Relaxed structures from a DFT study of the fcc Cu(111) / about 5 Å of melt-quenched TiN / fcc Cu(111) junction

They can include metastable forms and reference structures, such as a clean host or a free molecule. Learned potentials proposed many of the starting structures, and made any amorphous part.

One of the parted halves (Cu70N18Ti18), relaxed in r2SCAN with the first 28 atoms held:
106
Lattice="8.7588 0 0 2.1897 8.8496 0 0 0 38" pbc="T T F"
Cu 2.92 0 6.5
Cu 7.299 0 6.5
Cu 0.73 1.264 6.5
Cu 5.109 1.264 6.5
Cu 2.92 2.528 6.5
Cu 7.299 2.528 6.5
Cu 5.109 3.793 6.5
Cu 9.489 3.793 6.5
Cu 2.92 5.057 6.5
Cu 7.299 5.057 6.5
Cu 5.109 6.321 6.5
Cu 9.489 6.321 6.5
Cu 2.92 7.585 6.5
Cu 7.299 7.585 6.5
Cu 1.46 0 8.564
Cu 5.839 0 8.564
Cu 3.65 1.264 8.564
Cu 8.029 1.264 8.564
Cu 1.46 2.528 8.564
Cu 5.839 2.528 8.564
Cu 3.65 3.793 8.564
Cu 8.029 3.793 8.564
Cu 1.46 5.057 8.564
Cu 5.839 5.057 8.564
Cu 3.65 6.321 8.564
Cu 8.029 6.321 8.564
Cu 5.839 7.585 8.564
Cu 10.219 7.585 8.564
Cu 0.005 0.02 10.615
Cu 4.386 0.016 10.602
Cu 2.182 1.27 10.608
Cu 6.568 1.3 10.634
Cu 4.368 2.544 10.617
Cu 2.163 3.787 10.635
Cu 6.591 3.804 10.636
Cu 4.366 5.059 10.613
Cu 2.181 6.322 10.597
Cu 6.588 6.304 10.617
Cu 4.392 7.591 10.605
Cu 8.777 7.586 10.6
Cu 8.754 2.538 10.681
Cu 8.767 5.049 10.667
Cu 7.292 0.031 12.63
Cu 5.156 3.807 12.641
Cu 2.866 5.051 12.648
Cu 5.122 6.308 12.632
Cu 2.915 7.571 12.62
Cu 7.32 7.597 12.603
Cu 2.922 0.013 12.658
Cu 0.74 1.255 12.728
Cu 5.075 1.307 12.679
Cu 2.885 2.504 12.677
Cu 9.491 6.323 12.709
Cu 7.289 2.561 12.804
Cu 7.334 5.056 12.787
Cu 9.458 3.765 12.862
Cu 3.728 3.779 14.541
Cu 5.881 7.6 14.617
Cu 5.808 0.053 14.651
Cu 3.676 6.278 14.66
Cu 10.2 7.68 14.691
Cu 3.67 8.711 14.732
Cu 8.064 1.277 14.76
Cu 1.418 5.088 14.846
Cu 5.834 5.109 14.785
Cu 8.023 6.446 14.792
Cu 3.653 1.206 14.897
Cu 1.527 2.487 14.879
Cu 5.78 2.497 14.89
Cu 7.904 3.802 15.104
N 2.115 2.36 16.852
Ti 3.187 4.111 16.887
N 1.385 4.964 16.892
Ti 2.188 6.676 16.887
Ti 6.833 0.173 16.953
Ti 1.097 0.775 17.032
Ti 5.344 7.251 17.015
N 7.526 3.928 17.087
Ti 8.194 5.683 17.351
N 3.948 6.072 17.544
N 8.158 1.449 17.797
Ti 3.766 1.575 17.856
Ti 9.318 3.336 17.943
N 9.67 7.517 18.047
N 6.653 6.566 18.219
N 4.709 8.715 18.232
N 5.583 0.805 18.314
N 4.4 3.383 18.292
Ti 6.507 2.748 18.354
Ti 5.018 5.105 19.021
N 8.774 5.075 19.251
Ti 7.274 0.102 19.528
Ti 3.816 7.203 19.506
Ti 6.466 8.485 19.554
Ti 1.534 0.991 19.806
N 1.181 2.846 19.908
Ti 3.023 3.38 19.922
Ti 10.037 6.45 19.883
N 6.436 4.074 19.957
N 3.077 5.363 19.983
N 3.411 1.412 20.088
Ti 7.226 6.097 20.197
N 2.411 8.327 20.263
Ti 8.208 3.608 20.419
N 5.438 6.885 20.386
N 8.261 7.713 20.392

One of the parted halves (Cu70N18Ti18, net moment 1 μB), relaxed in r2SCAN with the first 28 atoms held:
106
Lattice="8.7588 0 0 2.1897 8.8496 0 0 0 38" pbc="T T F"
Cu 2.92 0 6.5
Cu 7.299 0 6.5
Cu 0.73 1.264 6.5
Cu 5.109 1.264 6.5
Cu 2.92 2.528 6.5
Cu 7.299 2.528 6.5
Cu 5.109 3.793 6.5
Cu 9.489 3.793 6.5
Cu 2.92 5.057 6.5
Cu 7.299 5.057 6.5
Cu 5.109 6.321 6.5
Cu 9.489 6.321 6.5
Cu 2.92 7.585 6.5
Cu 7.299 7.585 6.5
Cu 1.46 0 8.564
Cu 5.839 0 8.564
Cu 3.65 1.264 8.564
Cu 8.029 1.264 8.564
Cu 1.46 2.528 8.564
Cu 5.839 2.528 8.564
Cu 3.65 3.793 8.564
Cu 8.029 3.793 8.564
Cu 1.46 5.057 8.564
Cu 5.839 5.057 8.564
Cu 3.65 6.321 8.564
Cu 8.029 6.321 8.564
Cu 5.839 7.585 8.564
Cu 10.219 7.585 8.564
Cu 0.004 0.019 10.615
Cu 4.386 0.016 10.602
Cu 2.181 1.269 10.608
Cu 6.568 1.3 10.634
Cu 4.368 2.543 10.617
Cu 2.163 3.786 10.634
Cu 6.591 3.803 10.636
Cu 4.366 5.059 10.613
Cu 2.181 6.321 10.597
Cu 6.588 6.303 10.616
Cu 4.392 7.59 10.605
Cu 8.777 7.586 10.6
Cu 8.753 2.537 10.681
Cu 8.767 5.048 10.667
Cu 7.291 0.03 12.63
Cu 5.156 3.805 12.641
Cu 2.866 5.049 12.647
Cu 5.122 6.307 12.632
Cu 2.914 7.57 12.62
Cu 7.319 7.597 12.602
Cu 2.921 0.011 12.659
Cu 0.739 1.253 12.729
Cu 5.075 1.306 12.681
Cu 2.884 2.501 12.677
Cu 9.491 6.322 12.707
Cu 7.288 2.559 12.806
Cu 7.334 5.054 12.785
Cu 9.457 3.763 12.861
Cu 3.728 3.775 14.54
Cu 5.882 7.596 14.618
Cu 5.807 0.05 14.653
Cu 3.675 6.276 14.658
Cu 10.198 7.68 14.688
Cu 3.669 8.708 14.733
Cu 8.063 1.275 14.762
Cu 1.416 5.087 14.843
Cu 5.833 5.106 14.784
Cu 8.022 6.444 14.79
Cu 3.652 1.203 14.898
Cu 1.527 2.485 14.88
Cu 5.78 2.493 14.893
Cu 7.903 3.801 15.104
N 2.107 2.362 16.855
Ti 3.178 4.11 16.883
N 1.378 4.968 16.886
Ti 2.185 6.68 16.882
Ti 6.829 0.177 16.958
Ti 1.089 0.777 17.033
Ti 5.337 7.253 17.015
N 7.52 3.93 17.089
Ti 8.188 5.688 17.347
N 3.942 6.072 17.537
N 8.152 1.452 17.79
Ti 3.76 1.569 17.855
Ti 9.311 3.346 17.944
N 9.658 7.516 18.047
N 6.644 6.559 18.219
N 4.704 8.712 18.237
N 5.575 0.804 18.322
Ti 6.488 2.751 18.349
N 4.39 3.383 18.285
Ti 5.014 5.105 19.011
N 8.767 5.066 19.256
Ti 7.259 0.111 19.538
Ti 3.811 7.199 19.507
Ti 6.454 8.487 19.566
Ti 1.519 0.989 19.805
N 1.172 2.847 19.904
Ti 3.012 3.381 19.914
N 6.431 4.072 19.942
Ti 10.026 6.461 19.856
N 3.076 5.361 19.978
N 3.401 1.411 20.089
Ti 7.219 6.076 20.189
N 2.4 8.317 20.254
Ti 8.194 3.573 20.436
N 5.439 6.88 20.388
N 8.253 7.705 20.389

One of the parted halves (Cu70), relaxed in r2SCAN with the first 28 atoms held:
70
Lattice="8.7588 0 0 2.1897 8.8496 0 0 0 38" pbc="T T F"
Cu 3.544 0.601 28.582
Cu 7.924 0.601 28.582
Cu 1.355 1.865 28.582
Cu 5.734 1.865 28.582
Cu 3.544 3.129 28.582
Cu 7.924 3.129 28.582
Cu 1.355 4.394 28.582
Cu 5.734 4.394 28.582
Cu 3.544 5.658 28.582
Cu 7.924 5.658 28.582
Cu 5.734 6.922 28.582
Cu 10.113 6.922 28.582
Cu 3.544 8.186 28.582
Cu 7.924 8.186 28.582
Cu 0.625 0.601 30.646
Cu 5.004 0.601 30.646
Cu 2.814 1.865 30.646
Cu 7.194 1.865 30.646
Cu 5.004 3.129 30.646
Cu 9.383 3.129 30.646
Cu 2.814 4.394 30.646
Cu 7.194 4.394 30.646
Cu 5.004 5.658 30.646
Cu 9.383 5.658 30.646
Cu 2.814 6.922 30.646
Cu 7.194 6.922 30.646
Cu 5.004 8.186 30.646
Cu 9.383 8.186 30.646
Cu 3.538 0.619 22.417
Cu 7.918 0.618 22.421
Cu 1.35 1.882 22.423
Cu 5.729 1.882 22.42
Cu 3.54 3.147 22.421
Cu 7.918 3.146 22.425
Cu 1.349 4.41 22.424
Cu 5.729 4.41 22.417
Cu 3.538 5.674 22.416
Cu 7.918 5.673 22.422
Cu 5.728 6.939 22.416
Cu 10.107 6.938 22.422
Cu 3.537 8.203 22.417
Cu 7.918 8.203 22.418
Cu 0.618 0.61 24.463
Cu 4.996 0.611 24.461
Cu 2.808 1.875 24.464
Cu 7.187 1.873 24.465
Cu 4.998 3.139 24.463
Cu 9.376 3.139 24.467
Cu 2.808 4.404 24.463
Cu 7.186 4.403 24.465
Cu 4.997 5.668 24.459
Cu 9.376 5.668 24.466
Cu 2.808 6.931 24.462
Cu 7.186 6.932 24.461
Cu 4.996 8.196 24.459
Cu 9.375 8.196 24.463
Cu 2.081 0.606 26.522
Cu 6.459 0.606 26.523
Cu 4.271 1.87 26.523
Cu 8.65 1.87 26.524
Cu 2.081 3.135 26.524
Cu 6.46 3.134 26.524
Cu 4.271 4.399 26.522
Cu 8.65 4.399 26.525
Cu 2.081 5.664 26.523
Cu 6.46 5.664 26.522
Cu 4.27 6.928 26.521
Cu 8.649 6.928 26.523
Cu 2.08 8.191 26.522
Cu 6.459 8.192 26.521
